Relaxed crystal structures

CoCuGa2 (Fm-3m), relaxed in r2SCAN:
{"group": "Fm-3m", "cell": {"a": 5.826}, "sites": [["Co", "4a", 0, 0, 0], ["Cu", "4b", 0.5, 0.5, 0.5], ["Ga", "8c", 0.25, 0.25, 0.25]]}

CuCoO2 (R-3m), relaxed in r2SCAN:
{"group": "R-3m", "cell": {"a": 2.835, "c": 16.889}, "sites": [["Cu", "3a", 0, 0, 0], ["Co", "3b", 0, 0, 0.5], ["O", "6c", 0, 0, 0.109]]}

CoCuGa3 (P3m1), relaxed in r2SCAN:
{"group": "P3m1", "cell": {"a": 4.061, "c": 4.886}, "sites": [["Co", "1b", "1/3", "2/3", 0.135], ["Cu", "1c", "2/3", "1/3", 0.8573], ["Ga", "1a", 0, 0, 0.0551], ["Ga", "1b", "1/3", "2/3", 0.6351], ["Ga", "1c", "2/3", "1/3", 0.3592]]}

CuCl (F-43m), relaxed in SCAN:
{"group": "F-43m", "cell": {"a": 5.345}, "sites": [["Cu", "4a", 0, 0, 0], ["Cl", "4c", 0.25, 0.25, 0.25]]}

CuGaCl4 (I-4), relaxed in r2SCAN:
{"group": "I-4", "cell": {"a": 5.453, "c": 10.137}, "sites": [["Cu", "2a", 0, 0, 0], ["Ga", "2c", 0, 0.5, 0.25], ["Cl", "8g", 0.2332, 0.2648, 0.1264]]}

CuI (F-43m), relaxed in r2SCAN:
{"group": "F-43m", "cell": {"a": 6.018}, "sites": [["Cu", "4a", 0, 0, 0], ["I", "4c", 0.25, 0.25, 0.25]]}

CuBr (F-43m), relaxed in r2SCAN:
{"group": "F-43m", "cell": {"a": 5.65}, "sites": [["Cu", "4a", 0, 0, 0], ["Br", "4c", 0.25, 0.25, 0.25]]}

Cu4I3Br (I-42m), relaxed in r2SCAN:
{"group": "I-42m", "cell": {"a": 5.934, "c": 11.844}, "sites": [["Br", "2a", 0, 0, 0], ["I", "2b", 0, 0, 0.5], ["I", "4d", 0, 0.5, 0.25], ["Cu", "8i", 0.2425, 0.2425, 0.1218]]}

Ti4Fe3Cu (Im-3m), relaxed in r2SCAN:
{"group": "Im-3m", "cell": {"a": 6.029}, "sites": [["Cu", "2a", 0, 0, 0], ["Fe", "6b", 0, 0.5, 0.5], ["Ti", "8c", 0.25, 0.25, 0.25]]}

Ti4Fe3Cu (Im-3m), no spin, relaxed in r2SCAN:
{"group": "Im-3m", "cell": {"a": 5.928}, "sites": [["Cu", "2a", 0, 0, 0], ["Fe", "6b", 0, 0.5, 0.5], ["Ti", "8c", 0.25, 0.25, 0.25]]}

Cu4I3Br (Cm), relaxed in r2SCAN:
{"group": "Cm", "cell": {"a": 15.686, "b": 4.021, "c": 11.523, "beta": 137.26}, "sites": [["Cu", "2a", 0.41, 0, 0.338], ["Cu", "2a", 0.594, 0, 0.6644], ["Cu", "2a", 0.0752, 0, 0.4834], ["Cu", "2a", 0.9267, 0, 0.5071], ["Br", "2a", 0.5734, 0, 0.354], ["I", "2a", 0.4202, 0, 0.6451], ["I", "2a", 0.2492, 0, 0.8118], ["I", "2a", 0.7555, 0, 0.1764]]}

Cu4I3Br (Pm), relaxed in r2SCAN:
{"group": "Pm", "cell": {"a": 7.054, "b": 4.092, "c": 7.396, "beta": 89.5}, "sites": [["Br", "1a", 0.3333, 0, 0.738], ["I", "1b", 0.8334, 0.5, 0.7685], ["I", "1a", 0.6704, 0, 0.2497], ["I", "1b", 0.1703, 0.5, 0.2454], ["Cu", "1a", 0.3322, 0, 0.4103], ["Cu", "1b", 0.8357, 0.5, 0.4179], ["Cu", "1a", 0.6735, 0, 0.598], ["Cu", "1b", 0.1628, 0.5, 0.5943]]}
